Relaxed point defects in BaBi2O4 (C2/m)

Each is one defect in a periodic cell, named by the atoms that it adds and removes. Nearby atoms may have rearranged, and its site needn't be the most stable one. Unless it was free, the lattice is the bulk crystal's, which may come from another functional.

One O vacancy (Ba8Bi16O31, charge +2), loosely relaxed in r2SCAN+rVV10:
55
Lattice="0.4876 -8.8505 -6.0565 -0.4876 -8.8505 6.0565 -9.3063 -2.2126 -6.5615" pbc="T T T"
Ba -3.96 -8.686 -7.908
Bi -7.138 -11.09 -7.661
Bi -7.297 -6.78 -7.683
Bi -7.259 -15.447 -7.634
O -5.08 -11.074 -7.539
O -5.308 -6.52 -7.324
O -8.239 -4.426 -7.201
O -7.212 -13.266 -6.92
O -7.155 -8.86 -6.915
O -1.284 -11.069 -5.57
O -7.78 -6.604 -5.578
O -7.844 -2.255 -5.552
O -7.779 -15.472 -5.519
O -7.607 -11.047 -5.534
O -3.529 -13.267 -5.356
O -3.557 -8.848 -5.336
Bi -1.557 -8.775 -4.99
Bi -8.138 -17.645 -4.927
Bi -7.996 -13.242 -4.906
Bi -8.011 -8.88 -4.937
Bi -8.25 -4.463 -4.914
Ba -4.839 -11.07 -4.763
Ba -4.886 -15.473 -4.729
Ba -4.916 -6.637 -4.701
O -6.432 -4.453 -3.925
O -6.434 -17.651 -3.78
O -6.265 -13.29 -3.815
O -6.337 -8.85 -3.763
O -2.955 -15.431 -2.766
O -2.934 -6.724 -2.764
O -2.966 -11.047 -2.695
Ba -4.395 -4.559 -1.89
Ba -4.353 -13.233 -1.788
Ba -4.407 -8.913 -1.758
Bi -1.224 -15.459 -1.676
Bi -1.222 -6.692 -1.655
Bi -1.206 -11.058 -1.637
Bi -7.854 -10.926 -1.607
Bi -0.949 -2.218 -1.415
O -5.727 -6.661 -1.304
O -5.868 -11.148 -1.236
O -1.53 -17.738 -1.071
O -1.542 -13.272 -1.063
O -1.508 -4.407 -1.068
O -1.554 -8.865 -1.048
O -7.845 -8.829 -0.865
O -2 -15.478 0.318
O -2.016 -6.659 0.332
O -1.788 -11.068 0.441
O -3.997 -13.155 0.986
O -4.004 -8.984 0.986
Bi -1.956 -13.282 1.068
Bi -1.967 -8.849 1.079
Bi -2.023 -4.507 1.064
Ba -5.625 -11.067 1.343

One Ba vacancy (Ba7Bi16O32, charge -2), loosely relaxed in r2SCAN+rVV10:
55
Lattice="0.4876 -8.8505 -6.0565 -0.4876 -8.8505 6.0565 -9.3063 -2.2126 -6.5615" pbc="T T T"
Ba -3.874 -9.008 -8.228
Bi -7.191 -15.328 -7.76
Bi -7.294 -11.052 -7.653
Bi -7.2 -6.777 -7.732
O -5.29 -11.061 -7.335
O -5.214 -6.777 -7.316
O -7.487 -13.231 -6.982
O -7.496 -8.876 -6.968
O -7.082 -4.437 -6.856
O -7.879 -15.42 -5.622
O -1.24 -11.072 -5.641
O -7.886 -6.689 -5.604
O -3.503 -13.202 -5.483
O -7.778 -11.055 -5.527
O -3.514 -8.948 -5.481
O -7.755 -2.198 -5.392
Bi -1.533 -8.843 -5.053
O -3.612 -4.455 -5.056
Bi -8.071 -17.609 -4.984
Bi -8.037 -4.499 -4.955
Bi -8.115 -13.281 -4.932
Bi -8.122 -8.842 -4.914
Ba -4.867 -15.358 -4.719
Ba -4.929 -11.067 -4.657
Ba -4.853 -6.772 -4.741
O -6.346 -13.322 -3.891
O -6.342 -8.801 -3.893
O -6.622 -17.249 -3.563
O -6.599 -4.91 -3.528
O -2.674 -2.212 -2.759
O -2.981 -15.421 -2.717
O -3.05 -11.052 -2.682
O -3.006 -6.71 -2.705
Ba -4.362 -4.275 -2.159
Bi -1.282 -11.077 -1.659
O -5.791 -11.047 -1.659
Bi -1.246 -6.719 -1.659
Bi -1.264 -15.399 -1.613
Ba -4.567 -13.237 -1.575
Ba -4.538 -8.877 -1.587
Bi -1.019 -2.218 -1.594
Bi -7.787 -11.046 -1.452
O -5.707 -6.51 -1.239
O -1.439 -17.677 -1.083
O -1.43 -4.456 -1.105
O -1.689 -13.24 -1.016
O -1.616 -8.895 -1.023
O -7.623 -8.829 -0.84
O -1.96 -15.468 0.406
O -1.881 -11.062 0.404
O -1.871 -6.665 0.386
O -4.065 -8.791 0.982
Bi -2.005 -4.447 0.988
Bi -2.086 -13.21 1.141
Bi -2.054 -8.91 1.13

One Ba vacancy (Ba7Bi16O32, charge -1, atomic moments summing to 0.9 μB), loosely relaxed in r2SCAN+rVV10:
55
Lattice="0.4876 -8.8505 -6.0565 -0.4876 -8.8505 6.0565 -9.3063 -2.2126 -6.5615" pbc="T T T"
Ba -3.853 -9.005 -8.207
Bi -7.172 -6.86 -7.858
Bi -7.229 -15.314 -7.783
Bi -7.31 -11.069 -7.651
O -5.306 -11.07 -7.344
O -5.23 -6.786 -7.286
O -7.508 -13.244 -6.976
O -7.47 -8.871 -6.966
O -8.011 -6.657 -5.675
O -7.96 -15.433 -5.638
O -3.443 -13.123 -5.489
O -7.789 -11.052 -5.522
O -0.801 -11.079 -5.508
O -3.449 -8.993 -5.467
O -7.948 -2.259 -5.453
Bi -8.042 -4.515 -5.108
Bi -8.093 -17.552 -4.984
Bi -1.464 -8.816 -5.022
O -3.621 -4.476 -5.034
Bi -8.129 -13.276 -4.922
Bi -8.148 -8.843 -4.932
Ba -4.793 -15.322 -4.749
Ba -4.813 -6.824 -4.726
Ba -4.941 -11.061 -4.64
O -6.342 -13.354 -3.919
O -6.388 -8.769 -3.885
O -6.657 -17.153 -3.53
O -6.735 -4.917 -3.526
O -2.987 -15.42 -2.69
O -3.078 -11.046 -2.652
O -3.025 -6.728 -2.684
O -2.687 -2.216 -2.655
Ba -4.352 -4.266 -2.155
Bi -1.3 -11.082 -1.659
O -5.825 -11.048 -1.699
Bi -1.26 -6.722 -1.66
Bi -1.26 -15.395 -1.608
Ba -4.589 -13.235 -1.565
Ba -4.556 -8.883 -1.552
Bi -0.955 -2.23 -1.61
Bi -7.819 -11.004 -1.519
O -5.742 -6.478 -1.272
O -1.428 -17.702 -1.059
O -1.441 -4.437 -1.096
O -1.699 -13.25 -1.006
O -1.597 -8.894 -1.014
O -7.567 -13.248 -0.896
O -7.567 -8.864 -0.773
O -1.892 -15.47 0.438
O -1.901 -11.064 0.405
O -1.894 -6.667 0.385
O -4.059 -8.802 1.014
Bi -1.951 -4.479 1.004
Bi -2.089 -13.201 1.148
Bi -2.045 -8.914 1.133

One Bi vacancy (Ba8Bi15O32, charge -3), relaxed in r2SCAN+rVV10:
55
Lattice="0.4876 -8.8505 -6.0565 -0.4876 -8.8505 6.0565 -9.3063 -2.2126 -6.5615" pbc="T T T"
Ba -3.586 -9.051 -7.967
Bi -7.27 -15.434 -7.636
Bi -7.267 -11.064 -7.618
Bi -7.289 -6.657 -7.634
O -5.272 -6.764 -7.37
O -5.265 -11.049 -7.275
O -7.534 -8.867 -6.968
O -7.516 -13.258 -6.945
O -7.252 -4.439 -6.895
O -7.813 -15.461 -5.522
O -7.776 -11.066 -5.489
O -7.765 -6.667 -5.509
O -7.886 -2.21 -5.517
O -3.459 -13.187 -5.27
O -3.449 -8.955 -5.278
O -1.033 -11.069 -5.021
Bi -1.393 -8.91 -4.985
Bi -8.136 -17.663 -4.937
Bi -8.163 -13.275 -4.903
Bi -8.136 -8.852 -4.912
Bi -8.083 -4.467 -4.9
Ba -4.834 -6.677 -4.761
Ba -4.85 -15.455 -4.714
Ba -4.922 -11.062 -4.654
O -6.38 -17.678 -3.862
O -6.378 -13.322 -3.88
O -6.345 -8.806 -3.898
O -6.317 -4.447 -3.772
O -3 -15.517 -2.676
O -3.012 -6.599 -2.677
O -3.159 -11.066 -2.575
Ba -4.45 -13.318 -1.871
Ba -4.427 -8.804 -1.874
Ba -4.104 -4.233 -1.919
Bi -1.281 -11.065 -1.767
Bi -1.243 -15.433 -1.565
Bi -7.919 -11.113 -1.583
Bi -1.241 -6.68 -1.58
O -5.882 -11.04 -1.467
O -5.76 -6.555 -1.251
O -1.651 -13.208 -1.066
O -1.644 -8.92 -1.068
O -1.434 -17.587 -0.989
O -1.447 -4.538 -1
O -7.923 -8.843 -0.913
O -1.743 -11.064 0.335
O -1.851 -15.343 0.477
O -1.817 -6.786 0.475
O -4.121 -13.288 0.667
O -4.12 -8.826 0.68
Bi -2.13 -13.124 1.13
Bi -2.125 -8.999 1.125
Bi -1.89 -4.375 1.061
Ba -5.528 -11.065 1.211
O -3.566 -11.063 2.789

One Bi vacancy (Ba8Bi15O32, charge -2, atomic moments summing to 0.8 μB), loosely relaxed in r2SCAN+rVV10:
55
Lattice="0.4876 -8.8505 -6.0565 -0.4876 -8.8505 6.0565 -9.3063 -2.2126 -6.5615" pbc="T T T"
Ba -3.752 -8.89 -7.904
Bi -7.294 -15.447 -7.618
Bi -7.269 -11.065 -7.617
Bi -7.313 -6.637 -7.613
O -5.29 -6.728 -7.351
O -5.251 -11.048 -7.323
O -7.505 -8.861 -6.961
O -7.471 -13.262 -6.929
O -7.276 -4.438 -6.871
O -7.804 -15.464 -5.5
O -7.756 -11.065 -5.491
O -7.774 -6.664 -5.491
O -7.858 -2.21 -5.482
O -3.48 -13.198 -5.278
O -3.469 -8.943 -5.294
O -1.017 -11.069 -5.05
Bi -1.406 -8.922 -5.038
Bi -8.128 -17.666 -4.914
Bi -8.138 -13.267 -4.891
Bi -8.119 -8.856 -4.904
Bi -8.091 -4.468 -4.873
Ba -4.858 -15.462 -4.704
Ba -4.91 -11.062 -4.676
Ba -4.845 -6.661 -4.74
O -6.352 -17.689 -3.865
O -6.333 -8.818 -3.876
O -6.365 -13.306 -3.845
O -6.298 -4.442 -3.775
O -3.027 -2.21 -3.173
O -3.027 -15.487 -2.693
O -3.034 -6.63 -2.695
O -3.156 -11.068 -2.586
Ba -4.447 -13.292 -1.841
Bi -1.276 -11.063 -1.782
Ba -4.428 -8.83 -1.847
Ba -4.26 -4.391 -1.848
Bi -1.239 -15.485 -1.643
Bi -1.241 -6.634 -1.648
Bi -7.903 -11.114 -1.543
O -5.876 -11.038 -1.322
O -5.775 -6.589 -1.241
O -1.512 -17.627 -1.066
O -1.59 -13.233 -1.113
O -1.601 -8.895 -1.113
O -1.536 -4.503 -1.072
O -7.958 -8.844 -0.898
O -1.767 -11.065 0.319
O -1.85 -15.377 0.4
O -1.816 -6.752 0.408
O -4.058 -13.245 0.736
O -4.061 -8.87 0.749
Bi -2.027 -13.208 1.037
Bi -2.027 -8.919 1.04
Bi -1.903 -4.364 1.015
Ba -5.532 -11.073 1.256

One interstitial O atom (Ba8Bi16O33, charge -2), relaxed in r2SCAN+rVV10:
57
Lattice="0.4876 -8.8505 -6.0565 -0.4876 -8.8505 6.0565 -9.3063 -2.2126 -6.5615" pbc="T T T"
O -9.059 -10.463 -9.581
Ba -3.925 -8.869 -7.913
Bi -7.22 -11.041 -7.658
Bi -7.325 -15.518 -7.575
Bi -7.317 -6.625 -7.598
O -5.285 -6.587 -7.381
O -5.163 -11.122 -7.307
O -7.504 -13.263 -6.974
O -7.476 -4.416 -6.968
O -7.321 -8.822 -6.897
O -1.422 -11.062 -5.669
O -7.659 -2.219 -5.576
O -7.74 -15.431 -5.472
O -7.757 -11.04 -5.478
O -7.783 -6.61 -5.478
O -3.559 -13.349 -5.254
O -3.635 -8.823 -5.336
Bi -1.583 -8.83 -4.982
Bi -8.106 -13.262 -4.922
Bi -8.069 -8.858 -4.899
Bi -8.114 -4.347 -4.908
Bi -8.225 -17.899 -4.817
Ba -5.043 -15.509 -4.666
Ba -4.893 -11.061 -4.727
Ba -4.928 -6.627 -4.74
O -6.339 -4.388 -3.854
O -6.348 -13.24 -3.83
O -6.322 -8.852 -3.804
O -6.445 -17.854 -3.716
O -2.884 -6.766 -2.847
O -2.959 -2.201 -2.773
O -2.988 -15.502 -2.742
O -2.945 -11.006 -2.743
Ba -4.331 -13.261 -1.895
Ba -4.327 -4.468 -1.85
Ba -4.397 -8.822 -1.844
Bi -1.095 -6.819 -1.753
Bi -1.219 -15.508 -1.683
Bi -1.185 -10.962 -1.663
Bi -7.732 -11.018 -1.64
Bi -1.23 -2.234 -1.64
O -5.718 -11.063 -1.317
O -5.773 -6.628 -1.259
O -1.534 -17.691 -1.102
O -1.494 -13.249 -1.108
O -1.611 -4.391 -1.081
O -7.962 -8.879 -0.955
O -1.666 -8.843 -0.992
O -1.918 -15.464 0.329
O -1.876 -11.048 0.379
O -1.779 -6.67 0.461
O -4.011 -13.271 0.738
O -4.093 -8.807 0.816
Bi -1.982 -13.267 1.007
Bi -2.007 -4.477 1.026
Bi -2.074 -8.798 1.13
Ba -5.392 -11.074 1.333

One interstitial Ba atom (Ba9Bi16O32, charge +2), relaxed in r2SCAN+rVV10:
57
Lattice="0.4876 -8.8505 -6.0565 -0.4876 -8.8505 6.0565 -9.3063 -2.2126 -6.5615" pbc="T T T"
O -7.489 -11.032 -10.356
Ba -3.763 -8.797 -7.854
Bi -7.367 -11.038 -7.716
Bi -7.37 -15.695 -7.434
O -5.34 -11.066 -7.434
Bi -7.346 -6.398 -7.441
O -5.318 -6.509 -7.305
O -7.713 -13.324 -7.058
O -7.652 -8.769 -7.029
O -7.563 -4.27 -6.614
Ba -9.292 -19.869 -6.548
O -1.343 -10.89 -6.021
O -7.863 -11.056 -5.491
O -7.596 -15.363 -5.31
O -3.479 -13.203 -5.287
O -7.652 -6.707 -5.307
O -3.714 -8.797 -5.168
Bi -8.276 -13.233 -5.001
Bi -8.26 -8.874 -4.988
Ba -4.853 -11.062 -4.935
Ba -4.853 -15.428 -4.72
Ba -4.961 -6.594 -4.701
Bi -7.949 -17.56 -4.479
Bi -8.044 -4.5 -4.522
Bi -2.03 -8.821 -4.069
O -6.189 -4.477 -3.751
O -6.081 -17.577 -3.726
O -6.535 -12.823 -3.657
O -6.575 -9.311 -3.606
O -2.752 -10.572 -2.954
O -2.768 -7.072 -2.913
O -3.107 -15.388 -2.835
O -3.2 -2.262 -2.839
Bi -7.289 -11.098 -2.516
Bi -1.338 -2.268 -2.063
Bi -1.26 -15.371 -2.04
Ba -4.336 -13.272 -1.86
Ba -4.425 -4.432 -1.878
Ba -4.487 -8.822 -1.662
Bi -1.038 -11.005 -1.58
Bi -1.048 -6.642 -1.584
O -5.619 -11.091 -1.392
O -5.825 -6.652 -1.311
O -1.688 -4.492 -1.266
O -1.653 -13.163 -1.248
O -1.417 -8.826 -1.064
O -7.957 -8.961 -0.518
O -1.764 -15.594 0.048
O -1.618 -11.101 0.47
O -1.645 -6.552 0.46
O -3.983 -13.347 0.754
O -3.968 -8.812 0.827
Bi -1.955 -13.472 0.884
Bi -1.935 -4.179 0.856
Bi -1.947 -8.823 1.129
Ba -5.541 -11.058 1.294
O -1.812 -8.819 3.835

One interstitial Bi atom (Ba8Bi17O32, charge +5), loosely relaxed in r2SCAN+rVV10:
57
Lattice="0.4876 -8.8505 -6.0565 -0.4876 -8.8505 6.0565 -9.3063 -2.2126 -6.5615" pbc="T T T"
Ba -3.744 -8.881 -7.812
Bi -7.338 -11.028 -7.616
O -5.298 -11.036 -7.552
Bi -7.322 -6.676 -7.617
O -5.286 -6.693 -7.592
Bi -7.544 -15.218 -7.547
O -7.36 -8.861 -6.926
O -7.103 -13.286 -6.701
O -7.092 -4.458 -6.725
O -1.336 -11.107 -5.672
O -8.099 -2.233 -5.574
O -8.084 -15.514 -5.497
O -7.808 -11.048 -5.494
O -7.728 -6.665 -5.49
O -3.381 -8.826 -5.232
O -3.579 -13.293 -5.135
Bi -8.527 -17.734 -4.989
Bi -1.316 -8.975 -5.049
Ba -4.969 -11.086 -4.898
Ba -4.914 -6.597 -4.916
Bi -8.163 -13.15 -4.816
Bi -8.007 -8.842 -4.833
Bi -8.117 -4.57 -4.814
O -6.312 -17.753 -4.494
Ba -5.016 -15.228 -4.261
Ba -4.935 -2.552 -4.332
O -6.203 -8.856 -3.826
O -6.514 -13.063 -3.572
O -6.435 -4.628 -3.624
O -2.783 -11.181 -2.804
O -2.875 -6.496 -2.749
O -3.009 -2.33 -2.655
O -3.013 -15.412 -2.526
Ba -3.812 -8.837 -2.544
Ba -4.331 -13.099 -1.757
Bi -1.131 -15.47 -1.702
Bi -1.229 -2.348 -1.67
Bi -8.008 -11.415 -1.563
Bi -1.105 -11.096 -1.627
Bi -1.156 -6.527 -1.601
Ba -4.429 -4.625 -1.649
O -1.415 -17.736 -1.108
O -5.943 -10.802 -1.116
O -1.51 -8.845 -1.117
O -5.955 -6.941 -1.056
O -1.37 -13.273 -1.011
O -8.182 -8.854 -0.999
O -1.61 -4.445 -0.973
Bi -6.151 -8.884 -0.372
O -1.845 -11.046 0.382
O -1.885 -6.656 0.419
O -1.321 -15.497 0.478
O -4.236 -8.876 0.46
O -3.949 -13.31 0.747
Bi -2.136 -8.824 0.908
Bi -1.934 -13.219 1.106
Bi -2.038 -4.419 1.171

One interstitial Bi atom (Ba8Bi17O32, charge +3), loosely relaxed in r2SCAN+rVV10:
57
Lattice="0.4876 -8.8505 -6.0565 -0.4876 -8.8505 6.0565 -9.3063 -2.2126 -6.5615" pbc="T T T"
Ba -3.767 -8.89 -7.811
Bi -7.366 -10.987 -7.568
Bi -7.35 -6.704 -7.572
Bi -7.573 -15.219 -7.548
O -5.323 -11.057 -7.472
O -5.311 -6.681 -7.539
O -7.464 -13.172 -6.815
O -7.283 -8.844 -6.799
O -7.382 -4.539 -6.805
O -1.243 -11.093 -5.654
O -8.236 -2.267 -5.618
O -8.207 -15.44 -5.511
O -7.767 -11.013 -5.42
O -7.736 -6.667 -5.421
O -3.367 -8.833 -5.255
O -3.564 -13.267 -5.173
Bi -1.269 -8.924 -5.084
Bi -8.37 -17.725 -5.029
Ba -4.94 -6.604 -4.876
Bi -8.221 -13.156 -4.802
Ba -4.986 -11.104 -4.844
Bi -8.141 -4.541 -4.783
O -6.242 -17.751 -4.722
Bi -7.985 -8.84 -4.732
Ba -4.951 -15.326 -4.353
O -6.355 -4.503 -3.766
O -6.48 -13.174 -3.702
O -6.176 -8.849 -3.701
O -2.755 -11.252 -2.822
O -2.792 -6.472 -2.733
Ba -3.588 -8.856 -2.603
O -3.012 -2.319 -2.607
O -3.014 -15.446 -2.548
Ba -4.363 -13.159 -1.778
Bi -1.132 -15.485 -1.72
Ba -4.43 -4.576 -1.705
Bi -1.206 -2.343 -1.669
Bi -8.009 -11.416 -1.575
Bi -1.105 -11.141 -1.57
Bi -1.103 -6.523 -1.53
O -1.445 -17.75 -1.139
O -1.436 -8.852 -1.052
O -1.406 -13.314 -1.016
O -6.025 -11.126 -1.031
O -8.252 -8.819 -1.035
O -6.069 -6.588 -0.94
O -1.574 -4.437 -0.949
Bi -6.007 -8.855 -0.698
O -1.406 -15.525 0.433
O -1.944 -11.101 0.389
O -1.848 -6.634 0.474
O -3.957 -13.377 0.742
O -4.1 -8.822 0.661
Bi -2.066 -8.83 1.014
Bi -1.937 -13.304 1.106
Bi -2.035 -4.388 1.193
Ba -5.308 -11.285 1.6

One interstitial Bi atom (Ba8Bi17O32, charge +4, atomic moments summing to 0.9 μB), loosely relaxed in r2SCAN+rVV10:
57
Lattice="0.4876 -8.8505 -6.0565 -0.4876 -8.8505 6.0565 -9.3063 -2.2126 -6.5615" pbc="T T T"
Ba -3.783 -8.889 -7.763
Bi -7.603 -15.19 -7.57
Bi -7.331 -10.988 -7.511
Bi -7.325 -6.72 -7.516
O -5.292 -6.682 -7.513
O -5.291 -11.063 -7.432
O -7.33 -13.204 -6.768
O -7.287 -4.535 -6.758
O -7.178 -8.855 -6.699
O -1.315 -11.084 -5.667
O -8.241 -2.274 -5.623
O -8.176 -15.472 -5.537
O -7.761 -11.032 -5.367
O -7.723 -6.674 -5.366
O -3.582 -13.291 -5.16
O -3.387 -8.812 -5.223
Bi -8.416 -17.727 -5.054
Bi -1.294 -8.932 -5.068
O -6.261 -17.766 -4.801
Bi -8.197 -13.173 -4.79
Ba -4.952 -11.098 -4.787
Ba -4.924 -6.587 -4.842
Bi -8.134 -4.543 -4.765
Bi -7.973 -8.848 -4.675
Ba -4.981 -15.351 -4.378
O -6.477 -13.207 -3.667
O -6.37 -4.488 -3.719
O -6.197 -8.851 -3.524
O -2.78 -11.212 -2.805
O -2.735 -6.432 -2.759
O -3.04 -15.463 -2.57
O -3.02 -2.3 -2.649
Ba -3.568 -8.792 -2.534
Ba -4.364 -13.179 -1.791
Bi -1.158 -15.49 -1.738
Ba -4.424 -4.556 -1.694
Bi -1.234 -2.331 -1.673
Bi -8.081 -11.459 -1.577
Bi -1.11 -11.14 -1.594
Bi -1.063 -6.483 -1.537
O -1.449 -17.74 -1.126
O -6.051 -11.053 -1.095
O -8.295 -8.853 -1.088
O -1.368 -8.834 -1.07
O -1.413 -13.307 -1.028
O -6.049 -6.708 -1.045
O -1.593 -4.422 -0.95
Bi -6.12 -8.886 -0.787
O -4.148 -8.828 0.343
O -1.382 -15.514 0.432
O -1.908 -11.077 0.38
O -1.813 -6.631 0.467
O -3.968 -13.352 0.733
Bi -2.129 -8.829 0.932
Bi -1.949 -13.289 1.099
Bi -2.048 -4.39 1.189
Ba -5.34 -11.28 1.592

O in place of one Ba atom (Ba7Bi16O33, charge -2), loosely relaxed in r2SCAN+rVV10:
56
Lattice="0.4876 -8.8505 -6.0565 -0.4876 -8.8505 6.0565 -9.3063 -2.2126 -6.5615" pbc="T T T"
Ba -3.842 -9.016 -8.25
Bi -7.187 -6.77 -7.756
Bi -7.191 -15.377 -7.697
Bi -7.185 -11.076 -7.719
O -5.193 -6.716 -7.364
O -5.209 -11.03 -7.257
O -7.432 -13.222 -7.007
O -7.38 -8.841 -6.989
O -7.172 -4.355 -6.915
O -7.916 -6.64 -5.676
O -7.9 -15.389 -5.589
O -0.889 -11.068 -5.604
O -8.188 -2.144 -5.633
O -3.423 -13.153 -5.462
O -7.712 -11.022 -5.545
O -3.395 -9.001 -5.525
Bi -1.404 -8.826 -5.09
O -3.558 -4.468 -5.06
Bi -8.109 -17.568 -4.976
Bi -8.079 -13.197 -4.953
Bi -8.053 -8.811 -4.96
Bi -8.125 -4.402 -5.047
Ba -4.691 -6.834 -4.809
Ba -4.838 -15.318 -4.654
Ba -4.888 -11.031 -4.645
O -6.321 -13.268 -3.887
O -6.288 -8.74 -3.896
O -6.571 -17.321 -3.631
O -6.562 -3.658 -3.58
O -6.557 -5.18 -3.507
O -2.959 -15.377 -2.706
O -2.973 -6.72 -2.695
O -2.683 -2.228 -2.706
O -3.048 -11.034 -2.636
Ba -4.327 -4.29 -2.126
Bi -1.258 -11.053 -1.653
Bi -1.203 -6.718 -1.67
Bi -0.953 -2.225 -1.66
Bi -1.229 -15.377 -1.639
Ba -4.571 -13.162 -1.557
Bi -7.844 -10.976 -1.578
O -5.835 -10.996 -1.551
Ba -4.52 -8.858 -1.545
O -1.398 -17.682 -1.137
O -5.711 -6.537 -1.144
O -1.402 -4.446 -1.119
O -1.637 -13.221 -1.015
O -1.586 -8.874 -1.016
O -7.679 -8.808 -0.845
O -1.906 -15.459 0.388
O -1.852 -11.043 0.411
O -1.802 -6.65 0.389
O -4.005 -8.748 1.015
Bi -1.922 -4.457 0.987
Bi -2.033 -13.195 1.136
Bi -1.997 -8.879 1.132

O in place of one Ba atom (Ba7Bi16O33, charge -4), loosely relaxed in r2SCAN+rVV10:
56
Lattice="0.4876 -8.8505 -6.0565 -0.4876 -8.8505 6.0565 -9.3063 -2.2126 -6.5615" pbc="T T T"
O -8.08 -10.982 -11.89
O -6.179 -11.605 -9.766
Ba -3.877 -9.041 -8.226
Bi -7.118 -15.377 -7.879
Bi -7.201 -11.059 -7.851
Bi -7.163 -6.738 -7.752
O -5.155 -6.722 -7.353
O -5.269 -10.987 -7.202
O -7.365 -13.271 -7.093
O -7.366 -8.817 -7.065
O -6.854 -4.22 -6.681
O -8.112 -15.459 -5.712
O -1.134 -11.074 -5.679
O -7.965 -6.647 -5.725
O -3.422 -13.149 -5.519
O -7.76 -11.045 -5.49
O -3.408 -9.018 -5.509
Bi -1.378 -8.883 -5.094
Bi -8.023 -17.567 -4.995
Bi -8.076 -13.234 -5.046
Bi -8.056 -8.794 -5.021
O -3.552 -4.445 -5.037
Ba -4.68 -6.852 -4.809
Bi -7.8 -4.239 -4.755
Ba -4.749 -15.3 -4.652
Ba -4.932 -11.044 -4.629
O -6.343 -13.358 -3.936
O -6.302 -8.746 -3.932
O -6.551 -17.075 -3.611
O -6.534 -5.498 -3.507
O -2.653 -2.258 -2.764
O -2.892 -15.377 -2.718
O -3.028 -6.694 -2.666
O -3.017 -11.064 -2.642
Ba -4.533 -4.216 -2.244
O -5.787 -11.024 -1.834
Bi -1.241 -6.717 -1.686
Bi -1.202 -15.403 -1.583
Bi -1.243 -11.072 -1.646
Bi -7.819 -11.048 -1.582
Bi -0.973 -2.211 -1.639
Ba -4.563 -13.171 -1.525
Ba -4.565 -8.873 -1.538
O -1.527 -17.677 -1.189
O -5.715 -6.559 -1.085
O -1.361 -4.454 -1.149
O -1.672 -13.232 -1.004
O -1.634 -8.892 -1.03
O -7.438 -8.97 -0.759
O -1.913 -15.465 0.428
O -1.824 -11.05 0.424
O -1.84 -6.656 0.368
Bi -1.918 -4.413 0.947
O -4.003 -8.789 1.022
Bi -1.988 -8.877 1.128
Bi -2.016 -13.201 1.157

O in place of one Ba atom (Ba7Bi16O33, charge -1, atomic moments summing to 0.9 μB), loosely relaxed in r2SCAN+rVV10:
56
Lattice="0.4876 -8.8505 -6.0565 -0.4876 -8.8505 6.0565 -9.3063 -2.2126 -6.5615" pbc="T T T"
Ba -3.846 -9.052 -8.277
Bi -7.185 -6.799 -7.796
Bi -7.244 -15.414 -7.629
Bi -7.234 -11.018 -7.639
O -5.196 -6.707 -7.399
O -5.245 -11.071 -7.26
O -7.493 -13.215 -7.012
O -7.365 -4.334 -7.026
O -7.387 -8.832 -6.949
O -7.842 -6.6 -5.662
O -7.916 -15.402 -5.562
O -3.375 -9.06 -5.56
O -8.16 -2.147 -5.644
O -7.74 -10.991 -5.508
O -3.396 -13.141 -5.413
Bi -8.276 -4.404 -5.165
Bi -1.399 -8.815 -5.099
O -3.578 -4.46 -5.07
Bi -8.152 -17.589 -4.95
Bi -8.101 -13.189 -4.944
Bi -8.05 -8.761 -4.912
Ba -4.636 -6.878 -4.846
Ba -4.84 -15.312 -4.646
Ba -4.894 -11.038 -4.63
O -6.333 -13.269 -3.903
O -6.275 -8.728 -3.876
O -6.374 -3.659 -3.694
O -6.621 -17.324 -3.598
O -6.37 -5.036 -3.584
O -2.951 -15.384 -2.726
O -2.98 -6.739 -2.683
O -2.681 -2.24 -2.698
O -3.067 -11.016 -2.627
Ba -4.224 -4.309 -2.043
Bi -1.268 -11.048 -1.662
Bi -1.205 -6.735 -1.668
Bi -0.918 -2.234 -1.694
Bi -1.237 -15.384 -1.635
Ba -4.55 -13.156 -1.584
Bi -7.875 -10.948 -1.612
O -5.868 -11.013 -1.524
Ba -4.538 -8.86 -1.541
O -5.745 -6.486 -1.165
O -1.392 -17.716 -1.137
O -1.409 -4.444 -1.098
O -1.635 -13.233 -1.013
O -1.575 -8.874 -1.001
O -7.691 -8.779 -0.809
O -1.96 -15.485 0.379
O -1.86 -11.047 0.41
O -1.812 -6.656 0.394
O -1.147 -2.235 0.493
O -4.016 -8.764 1.019
Bi -1.899 -4.506 1.014
Bi -2.053 -13.176 1.138
Bi -2.003 -8.894 1.153

O in place of one Ba atom (Ba7Bi16O33, charge -3, atomic moments summing to 0.9 μB), loosely relaxed in r2SCAN+rVV10:
56
Lattice="0.4876 -8.8505 -6.0565 -0.4876 -8.8505 6.0565 -9.3063 -2.2126 -6.5615" pbc="T T T"
O -6.201 -11.647 -9.748
Ba -3.848 -9.055 -8.248
Bi -7.138 -15.376 -7.845
Bi -7.234 -11.038 -7.794
Bi -7.144 -6.736 -7.809
O -5.151 -6.735 -7.381
O -5.285 -10.978 -7.215
O -7.41 -13.255 -7.084
O -7.416 -8.761 -7.028
O -8.489 -2.266 -5.806
O -8.054 -15.471 -5.665
O -7.984 -6.542 -5.736
O -1.092 -11.082 -5.628
O -3.45 -13.153 -5.514
O -7.762 -11.014 -5.478
O -3.417 -9.035 -5.523
Bi -1.406 -8.891 -5.083
O -3.569 -4.427 -5.058
Bi -8.065 -17.584 -4.996
Bi -8.099 -13.23 -5.029
Bi -8.074 -8.758 -4.992
Ba -4.65 -6.866 -4.83
Bi -7.676 -4.263 -4.846
Ba -4.778 -15.302 -4.647
Ba -4.937 -11.04 -4.631
O -6.371 -13.355 -3.919
O -6.316 -8.711 -3.927
O -6.611 -17.11 -3.589
O -6.54 -5.52 -3.527
O -2.912 -15.38 -2.706
O -3.007 -11.049 -2.666
O -3.039 -6.684 -2.661
O -2.636 -2.27 -2.748
Ba -4.51 -4.23 -2.218
O -5.772 -11.007 -1.856
Bi -1.235 -11.065 -1.665
Bi -1.244 -6.698 -1.686
Bi -1.212 -15.407 -1.584
Ba -4.519 -13.174 -1.571
Bi -7.801 -11.056 -1.631
Ba -4.531 -8.853 -1.558
Bi -0.961 -2.225 -1.607
O -1.518 -17.688 -1.162
O -5.726 -6.547 -1.093
O -1.397 -4.45 -1.126
O -1.654 -13.228 -1.004
O -1.611 -8.885 -1.034
O -7.491 -9.002 -0.754
O -7.265 -13.075 -0.686
O -1.913 -15.466 0.432
O -1.828 -11.044 0.403
O -1.833 -6.658 0.373
O -4.007 -8.79 1.014
Bi -1.948 -4.425 0.969
Bi -1.984 -8.877 1.128
Bi -2.031 -13.176 1.162
